Relaxed structures from a DFT study of MoCl3 (C2/c)

They can include metastable forms and reference structures, such as a clean host or a free molecule. Learned potentials proposed many of the starting structures, and made any amorphous part.

A crystal (MoCl3), relaxed in rev-vdW-DF2:
{"group": "C2/c", "cell": {"a": 6.072, "b": 9.7, "c": 11.937, "beta": 91.99}, "sites": [["Cl", "8f", 0.1607, 0.4889, 0.1376], ["Cl", "8f", 0.1618, 0.1704, 0.6372], ["Cl", "8f", 0.1631, 0.1588, 0.115], ["Mo", "4e", 0, 0.0242, 0.25], ["Mo", "4e", 0, 0.2936, 0.25]]}

A crystal (MoCl3), relaxed in rev-vdW-DF2:
{"group": "C2/c", "cell": {"a": 6.1, "b": 9.693, "c": 12.064, "beta": 91.65}, "sites": [["Cl", "8f", 0.1624, 0.1578, 0.1126], ["Cl", "8f", 0.1624, 0.4891, 0.1391], ["Cl", "8f", 0.1636, 0.1724, 0.6388], ["Mo", "4e", 0, 0.0215, 0.25], ["Mo", "4e", 0, 0.2944, 0.25]]}

A crystal (MoCl3), relaxed in rev-vdW-DF2:
{"group": "C2/m", "cell": {"a": 6.065, "b": 9.709, "c": 6.284, "beta": 107.11}, "sites": [["Cl", "4i", 0.2467, 0.5, 0.731], ["Cl", "8j", 0.2374, 0.3289, 0.224], ["Mo", "4g", 0, 0.1346, 0]]}

A crystal (MoCl3), relaxed in rev-vdW-DF2:
{"group": "C2/m", "cell": {"a": 6.092, "b": 9.707, "c": 6.345, "beta": 107.06}, "sites": [["Cl", "4i", 0.2475, 0.5, 0.726], ["Cl", "8j", 0.237, 0.3299, 0.2212], ["Mo", "4g", 0, 0.1364, 0]]}
